Relaxed structures: amorphous Al57Ti37W6 oxide

A learned potential made each cell by melting and quenching, and DFT then relaxed it at 0 K.

A cell of the glass, with its volume free (Al20O62Ti13W2), relaxed in r2SCAN+rVV10:
97
Lattice="10.229 0 0 0 10.229 0 0 0 10.229" pbc="T T T"
O 5.549 4.855 0.22
Ti 5.72 6.731 0.15
Al 7.167 10.098 0.246
O 0.138 5.589 0.339
Al 5.89 2.905 0.43
O 9.702 8.258 0.401
O 5.836 8.692 0.377
O 5.797 1.035 0.5
O 0.849 2.122 0.542
Al 0.897 9.279 0.489
O 2.577 8.721 0.645
W 9.349 2.462 0.735
Ti 8.918 6.751 0.732
Ti 4.272 10.085 0.669
O 4.276 3.095 1.254
Al 2.564 2.326 1.407
O 7.369 3.219 1.361
O 2.078 4.132 1.416
Ti 3.788 4.914 1.446
O 4.475 6.714 1.743
O 7.097 6.853 1.822
O 7.547 9.547 1.949
O 3.148 0.705 1.981
O 0.513 10.121 1.985
Al 0.643 5.067 2.09
O 9.846 3.573 2.215
Al 3.076 7.823 2.151
Al 6.188 8.395 2.297
O 8.712 1.509 2.382
O 4.547 9.079 2.376
O 9.337 6.139 2.473
O 1.716 6.501 2.519
Ti 9.023 10.043 3.081
O 1.865 2.261 3.155
Ti 7.594 2.959 3.218
Ti 1.837 0.319 3.274
O 9.616 8.37 3.442
O 4.025 4.807 3.492
Al 7.755 6.493 3.506
O 2.172 8.621 3.536
O 6.234 2.048 3.819
O 7.47 4.745 3.92
Ti 0.354 6.979 3.945
Al 0.438 2.904 3.969
O 6.649 7.961 4.005
O 0.456 4.783 4.138
O 0.219 0.68 4.334
O 8.985 2.82 4.62
O 8.097 10.222 4.833
O 8.906 6.484 4.933
O 2.867 0.217 4.97
Al 8.983 4.685 5.026
W 3.875 5.166 5.245
O 3.79 7.036 5.151
Al 6.761 9.164 5.298
Ti 2.688 8.535 5.392
Al 5.673 1.987 5.482
O 4.103 2.83 5.477
O 1.08 7.545 5.58
Al 2.729 1.79 5.737
O 1.19 2.638 5.66
Al 9.415 0.795 5.802
O 5.697 0.257 6.111
O 2.342 4.952 6.142
O 5.276 5.079 6.3
O 6.878 2.819 6.432
O 9.498 4.331 6.704
Al 0.963 3.992 6.757
O 6.499 8.248 6.793
O 9.871 9.651 6.895
Al 0.533 8.082 7.232
O 2.297 8.915 7.151
O 2.643 1.391 7.431
O 9.071 1.654 7.381
O 7.354 5.121 7.632
O 9.145 7.368 7.63
Ti 8.028 3.278 7.698
Ti 7.504 6.939 7.809
Al 5.831 9.649 7.764
O 1.281 6.763 8.247
Ti 5.543 4.673 8.336
Al 9.273 0.191 8.446
O 4.074 3.722 8.358
O 1.48 3.778 8.445
Al 2.598 10.153 8.427
O 5.388 6.587 8.588
Al 2.818 2.602 8.668
O 7.378 9.838 8.672
O 4.354 9.748 8.753
O 6.527 3.095 8.967
O 0.849 9.994 9.109
Ti 1.572 5.494 9.372
O 9.05 3.412 9.488
O 7.558 6.773 9.692
O 3.056 1.375 9.913
O 3.152 5.819 10.113
O 8.774 0.795 10.169

A cell of the glass, with its volume free (Al20O62Ti13W2), relaxed in r2SCAN+rVV10:
97
Lattice="10.2863 0 0 0 10.2863 0 0 0 10.2863" pbc="T T T"
O 0.276 1.446 0.111
O 1.178 6.68 0.175
O 3.772 8.234 0.18
O 6.621 5.059 0.505
Ti 10.136 8.023 0.455
O 3.308 3.229 0.58
O 5.847 2.508 0.838
Al 0.262 5.384 1.011
O 8.625 9.273 0.981
O 3.624 5.88 1.057
O 9.143 6.467 1.099
Al 0.905 0.184 1.159
Ti 3.973 1.601 1.421
Al 7.413 6.326 1.489
Al 4.498 7.367 1.535
O 6.2 7.516 1.5
O 8.506 2.944 1.597
O 2.431 0.639 1.836
Ti 6.534 3.675 2.049
Al 3.203 4.441 2.108
O 0.422 8.933 2.083
O 1.31 4.943 2.337
O 0.049 1.225 2.78
O 4.997 4.36 2.835
O 7.58 5.16 2.837
O 4.854 0.656 2.954
O 2.936 2.803 2.984
O 3.89 8.069 3.026
Ti 9.138 9.404 3.137
Al 8.739 2.162 3.217
O 7.942 0.505 3.501
Ti 1.74 1.589 3.552
O 6.896 2.615 3.589
O 8.008 8.127 3.627
O 9.796 6.138 3.686
O 3.094 5.37 3.813
O 9.455 3.583 4.046
Ti 4.058 9.471 4.003
Al 6.239 0.967 4.063
W 1.292 5.835 4.155
O 2.37 0.028 4.37
Ti 8.431 5.222 4.468
O 1.498 7.521 4.596
Ti 4.837 5.076 4.674
O 5.816 9.373 4.737
O 6.364 6.145 4.774
O 10.109 9.619 4.787
O 1.351 2.335 5.246
Ti 7.057 7.825 5.231
Al 1.467 9.127 5.532
O 0.926 4.909 5.607
O 5.327 1.177 5.693
O 9.08 1.712 5.847
Al 10.051 3.258 5.759
O 5.162 3.779 5.771
O 3.293 8.623 5.769
O 8.506 6.964 5.95
O 3.892 6.041 6.119
O 8.531 4.263 6.151
Ti 9.258 0.074 6.347
O 7.627 9.534 6.441
O 5.759 7.941 6.743
Al 1.818 1.955 6.914
Al 5.014 2.484 6.924
O 0.32 8.403 6.938
Ti 5.829 10.019 6.939
O 1.469 0.232 6.991
W 3.957 7.502 7.141
O 0.584 3.091 7.523
Al 9.372 7.222 7.491
O 3.338 2.466 7.667
Al 8.326 4.701 7.819
O 4.267 9.494 7.882
O 6.014 1.418 7.967
O 9.892 5.619 7.981
O 9.435 0.145 8.228
O 7.252 5.966 8.183
O 2.452 7.568 8.189
Al 0.726 9.515 8.291
Al 0.821 4.517 8.544
O 5.297 3.749 8.748
O 4.597 6.494 8.777
O 8.007 3.346 8.888
O 2.48 4.917 8.893
Al 3.554 3.549 9.146
O 9.174 8.074 9.068
O 6.415 9.31 9.122
Al 5.965 5.437 9.177
Al 6.518 2.376 9.408
Al 4.684 9.434 9.605
Ti 8.095 9.75 9.576
Al 2.924 6.632 9.775
O 7.781 1.21 10.014
O 1.065 9.352 9.986
O 0.081 4.123 10.117
O 4.287 0.711 10.223
Ti 9.213 2.544 10.273

A cell of the glass, with its volume free (Al20O62Ti13W2), relaxed in r2SCAN+rVV10:
97
Lattice="10.2967 0 0 0 10.2967 0 0 0 10.2967" pbc="T T T"
O 6.237 2.084 0.439
W 9.994 7.461 0.544
O 1.606 2.652 0.884
O 4.408 4.16 0.943
Ti 2.576 6.326 0.916
Ti 0.402 4.17 0.972
Al 5.362 0.471 1.061
Al 6.827 6.135 1.134
O 8.413 6.828 1.079
O 5.98 7.679 1.305
O 9.22 0.896 1.369
O 0.57 6.149 1.62
O 1.587 0.025 1.767
O 4.242 1.625 1.847
Ti 5.711 3.308 1.867
O 4.37 9.458 2.003
O 6.75 0.016 2.122
Ti 2.905 2.986 2.326
O 6.805 4.936 2.394
O 3.01 7.156 2.368
O 10.005 8.467 2.387
Al 0 10.204 2.431
Al 7.987 1.119 2.631
O 2.011 4.548 2.613
O 9.736 4.079 2.672
Ti 2.978 0.155 2.832
O 7.297 2.647 2.991
W 5.915 8.66 3.047
O 4.552 3.588 3.388
Al 8.118 4.223 3.441
O 2.331 1.838 3.523
O 7.581 8.218 3.632
Al 0.603 5.148 3.666
O 9.246 0.539 3.788
O 5.007 7.383 3.829
Al 9.297 7.766 3.867
O 9.213 6.026 4.239
O 2.362 9.346 4.166
O 1.443 6.573 4.349
Ti 2.999 7.345 4.268
O 5.348 9.955 4.291
Ti 4.328 4.132 5.106
O 0.442 4.142 5.21
O 7.989 4.074 5.232
O 9.975 8.757 5.152
O 3.9 5.866 5.386
Ti 9.279 0.348 5.709
O 7.3 0.959 5.768
O 2.946 3.282 5.83
O 0.898 0.772 5.868
Al 9.308 5.197 5.987
O 3.366 8.229 5.962
Al 2.307 9.791 5.962
Ti 5.553 0.102 6.086
O 5.537 3.159 6.095
O 3.658 0.61 6.267
O 9.321 2.138 6.332
Al 7.387 2.712 6.255
Ti 0.846 2.716 6.352
O 10.296 6.467 6.829
Al 10.242 8.191 6.812
O 6.19 8.973 6.843
Ti 3.831 6.852 7.159
Ti 3.987 2.344 7.27
O 8.904 9.288 7.261
O 1.418 8.959 7.444
O 8.143 5.297 7.559
O 5.445 1.195 7.734
O 0.06 4.034 7.71
O 2.445 6.006 7.74
O 2.096 2.338 7.818
O 5.216 5.759 7.861
O 7.489 2.839 8.099
Al 7.362 9.188 8.158
Al 0.862 5.562 8.304
Al 6.852 6.072 8.391
O 3.923 8.215 8.536
Al 8.791 3.913 8.571
O 4.363 3.346 8.718
Al 6.502 1.669 9.037
O 6.834 7.718 9.01
Al 2.349 8.869 8.974
O 7.691 0.354 9.114
O 0.004 1.429 9.129
O 9.966 6.499 9.317
O 2.56 0.207 9.535
Ti 1.691 1.716 9.512
Al 4.743 4.864 9.546
O 6.539 5.207 9.942
Al 5.181 8.124 9.9
O 5.408 9.857 9.911
Al 9.184 0.45 9.976
O 1.594 4.956 9.971
O 9.705 9.093 10.079
O 9.275 3.895 10.247
O 4.171 6.465 10.236
O 1.716 7.8 10.29

A cell of the glass, with its volume free (Al20O62Ti13W2), relaxed in r2SCAN+rVV10:
97
Lattice="10.4095 0 0 0 10.4095 0 0 0 10.4095" pbc="T T T"
Al 1.144 0.98 0.08
Al 8.596 7.126 0.148
Al 1.397 8.022 0.164
O 5.139 3.352 0.311
Al 9.184 4.611 0.545
O 7.467 4.049 0.567
Ti 5.339 7.384 0.568
O 4.187 0.623 0.945
Al 8.898 1.592 0.862
O 3.027 4.337 0.992
Al 1.572 5.242 1.199
O 9.796 3.102 1.274
O 1.924 1.988 1.365
O 1.866 6.967 1.52
O 8.96 6.13 1.593
O 10.265 0.664 1.761
Al 6.295 4.384 1.817
O 5.627 6.111 1.925
Ti 3.769 2.472 1.955
O 4.987 8.573 2.146
O 7.68 1.499 2.195
Al 3.891 9.968 2.405
Ti 0.705 2.601 2.704
O 0.98 4.544 2.72
O 2.323 9.311 2.691
O 5.104 3.451 2.81
O 10.271 8.231 2.753
Al 9.084 6.996 3.143
Al 1.584 7.798 3.137
O 7.311 4.53 3.303
O 7.552 7.837 3.276
O 3.975 1.029 3.383
Ti 0.117 10.103 3.364
O 2.569 2.996 3.532
Ti 5.877 7.478 3.515
Ti 8.059 1.595 3.877
O 9.468 2.873 3.944
O 1.117 1.168 4.028
Al 2.269 4.747 4.067
O 9.001 0.047 4.158
O 1.774 6.5 4.269
Al 8.664 4.39 4.396
O 9.575 5.925 4.527
Ti 5.692 4.222 4.564
O 3.927 4.826 4.635
Al 2.787 1.485 4.695
O 6.7 2.441 4.791
O 6.027 6.111 4.794
O 0.947 8.95 4.788
O 5.005 8.342 5.035
Al 0.628 5.948 5.73
O 2.934 10.327 5.715
O 1.744 4.568 5.794
O 7.877 8.882 5.889
O 7.957 4.231 5.983
O 5.714 0.727 6.209
O 3.191 2.42 6.222
O 5.331 3.927 6.349
Al 5.351 6.925 6.255
Ti 4.684 9.797 6.434
Al 3.498 4.474 6.486
W 1.561 9.073 6.494
Ti 6.741 2.523 6.772
O 0.949 7.315 6.837
O 3.938 6.207 7.044
O 8.241 1.618 7.127
O 6.844 6.446 7.212
O 10.149 5.182 7.303
O 0.511 10.084 7.404
W 7.594 8.345 7.48
O 5.632 8.405 7.479
O 3.077 8.627 7.504
Ti 8.191 5.205 7.555
O 9.056 7.309 7.798
Ti 3.713 2.084 7.949
O 4.328 0.221 8.21
O 5.542 2.314 8.334
O 7.367 3.822 8.342
O 3.372 3.93 8.356
Al 3.611 7.202 8.543
O 8.027 9.683 8.604
Al 8.661 0.908 8.656
Ti 0.182 6.32 8.72
O 1.957 6.939 9.233
O 2.5 1.437 9.281
O 8.747 5.682 9.486
O 10.014 1.193 9.73
Al 6.609 2.968 9.735
O 4.591 6.097 9.722
Ti 3.569 10.244 9.787
Al 3.98 4.455 9.941
O 4.087 8.447 9.939
O 7.638 1.568 9.977
O 10.129 7.818 10.091
O 0.468 5.065 10.262
O 6.98 7.745 10.395
O 1.79 9.714 10.378

A cell of the glass, with its volume free (Al20O62Ti13W2), relaxed in r2SCAN+rVV10:
97
Lattice="10.2477 0 0 0 10.2477 0 0 0 10.2477" pbc="T T T"
O 0.432 9.466 0.005
O 0.214 2.051 0.119
O 5.885 1.071 0.411
Al 6.327 5.166 0.351
Al 2.041 1.929 0.463
W 3.042 6.653 0.548
Al 4.122 3.55 0.671
O 1.372 7.146 0.713
O 9.56 4.634 0.814
O 6.359 8.676 0.81
O 9.052 7.68 1.178
O 8.376 0.089 1.28
O 3.19 5.003 1.319
O 3.678 2.022 1.457
O 1.804 0.391 1.576
Al 9.996 3.059 1.616
O 5.605 4.008 1.661
O 7.259 6 1.65
W 6.647 0.298 1.863
O 1.487 3.259 1.926
O 3.904 7.509 1.926
Al 7.439 7.744 1.919
Ti 0 10.048 1.868
Al 8.847 5.354 2.371
O 9.933 1.487 2.607
O 4.996 10.137 2.617
Ti 3.323 0.614 2.652
O 8.75 3.648 2.898
O 0.343 5.525 2.945
O 6.948 1.75 2.969
O 0.244 8.761 3.14
Ti 2 4.535 3.205
O 7.191 8.968 3.206
Ti 5.618 3.736 3.577
Al 3.514 7.724 3.607
Al 8.681 2.103 3.755
O 3.895 4.202 3.826
O 2.22 6.574 3.842
O 8.663 6.643 3.785
O 2.855 9.33 3.836
Ti 0.426 7.116 3.937
O 3.077 1.522 4.165
O 6.539 5.007 4.328
O 8.595 0.514 4.534
O 1.707 3.696 4.702
O 4.802 7.379 4.687
Al 7.517 9.395 4.955
O 5.214 2.554 5.133
Al 7.548 6.246 5.103
Al 3.328 3.018 5.293
O 9.413 2.613 5.423
Ti 2.724 0.094 5.478
O 0.91 10.083 5.689
O 7 7.802 5.816
Al 9.66 0.873 5.917
O 0.505 7.26 5.858
O 6.54 0.135 6.14
O 8.361 5.199 6.338
Ti 4.878 7.667 6.411
O 3.757 9.191 6.397
O 8.868 9.361 6.431
O 2.737 1.674 6.513
Al 5.919 1.753 6.508
Al 9.73 4 6.454
Al 0.246 8.776 6.677
O 0.982 4.868 6.784
O 3.669 3.818 7.017
O 3.374 6.599 6.96
O 5.707 5.766 7.178
O 6.89 3.006 7.388
Al 7.111 4.756 7.545
Ti 1.465 6.347 7.507
O 10.043 1.093 7.632
Ti 7.391 9.341 7.745
O 4.956 1.53 8.008
Ti 4.172 5.144 8.039
O 1.194 8.403 8.104
Al 3.254 2.058 8.176
O 9.485 3.592 8.194
O 5.771 8.512 8.154
O 7.592 0.707 8.617
O 10.234 6.231 8.825
O 8.498 8.347 8.779
Ti 9.252 1.852 9.004
O 2.641 5.822 9.069
O 2.453 0.812 9.212
Ti 6.373 2.195 9.217
O 7.541 5.304 9.193
Al 9.248 4.874 9.401
Al 2.019 9.412 9.351
O 5.315 3.927 9.487
O 2.905 3.145 9.597
Al 5.252 8.184 9.796
O 3.462 8.443 9.798
Ti 9.858 7.833 9.862
O 7.86 2.785 10.019
O 5.047 6.405 10.01

A cell of the glass, with its volume free (Al20O65Ti13W3), relaxed in r2SCAN+rVV10:
101
Lattice="10.442 0 0 0 10.442 0 0 0 10.442" pbc="T T T"
O 7.078 6.294 0.221
O 3.631 7.117 0.258
O 1.399 8.194 0.277
O 2.876 10.271 0.289
Al 2.529 1.821 0.465
O 4.359 4.546 0.561
O 6.759 3.122 0.76
Ti 10.114 2.583 0.864
O 0.943 5.753 1.046
O 9.341 4.339 1.208
O 9.384 7.045 1.232
Ti 4.421 8.712 1.171
Al 2.257 6.921 1.347
O 4.056 2.194 1.404
O 1.484 3.075 1.438
O 10.419 9.634 1.573
Al 1.758 9.739 1.642
W 5.366 3.634 1.736
Ti 7.57 7.046 1.79
O 5.82 7.953 2.032
O 4.929 10.238 2.2
O 2.812 8.433 2.293
O 9.962 1.675 2.463
O 8.054 8.792 2.464
O 2.218 0.773 2.586
Ti 10.055 5.67 2.623
O 2.752 5.779 2.663
O 7.529 0.656 2.811
Ti 9.265 10.3 2.805
O 5.9 4.922 2.924
Al 6.481 9.583 2.891
Al 4.035 1.214 2.971
O 5.538 2.381 3.235
Ti 1.464 2.499 3.245
O 8.267 5.993 3.184
O 0.221 4.189 3.623
O 3.139 2.9 3.798
O 0.62 6.897 3.793
Al 7.141 1.991 3.87
O 7.979 3.49 3.933
O 4.281 7.114 4.341
Al 7.056 5.013 4.44
W 2.685 6.335 4.374
O 9.885 9.804 4.431
O 6.155 9.302 4.579
O 4.134 0.88 4.736
O 0.933 1.982 4.944
Ti 9.608 3.655 5.139
Ti 0.212 8.241 5.238
O 3.009 4.934 5.322
Al 5.48 7.89 5.321
O 6.758 1.227 5.357
Ti 4.175 2.742 5.479
O 6.653 6.598 5.454
O 9.107 1.945 5.64
O 5.757 3.91 5.742
O 8.496 5.019 5.681
O 2.04 7.594 5.687
Al 5.398 0.095 5.821
Ti 0.217 0.874 6.197
O 9.405 7.55 6.218
O 1.164 9.69 6.201
O 4.461 8.955 6.349
O 0.386 4.32 6.519
Al 7.857 1.139 6.724
Al 7.998 6.527 6.684
O 2.892 2.926 6.825
Al 2.746 8.966 6.804
O 4.827 1.491 6.925
O 6.723 10.152 7.243
Al 6.559 3.842 7.345
O 9.252 0.341 7.478
O 0.763 1.847 7.736
O 7.626 2.514 7.782
Ti 1.343 3.749 7.837
Al 3.398 1.559 7.912
O 7.443 5.285 7.915
O 7.082 7.727 8.037
O 2.826 10.381 8.031
O 2.566 7.982 8.299
O 2.583 5.027 8.709
O 4.88 5.882 8.654
O 5.673 3.419 8.839
Al 10.148 0.948 8.974
Al 6.529 6.317 9.014
Al 3.345 6.625 9.006
W 6.759 9.475 8.97
O 9.878 6.917 9.185
O 0.326 9.692 9.155
O 0.16 3.988 9.332
Al 4.125 4.15 9.268
O 3.166 2.537 9.367
Al 2.088 9.379 9.351
Al 7.118 2.351 9.532
O 6.465 0.707 9.626
O 5.314 8.8 9.811
O 8.882 1.854 9.994
O 8.24 9.197 9.98
O 0.839 1.412 10.333
Ti 10.056 5.424 10.255
Ti 9.991 8.388 10.263
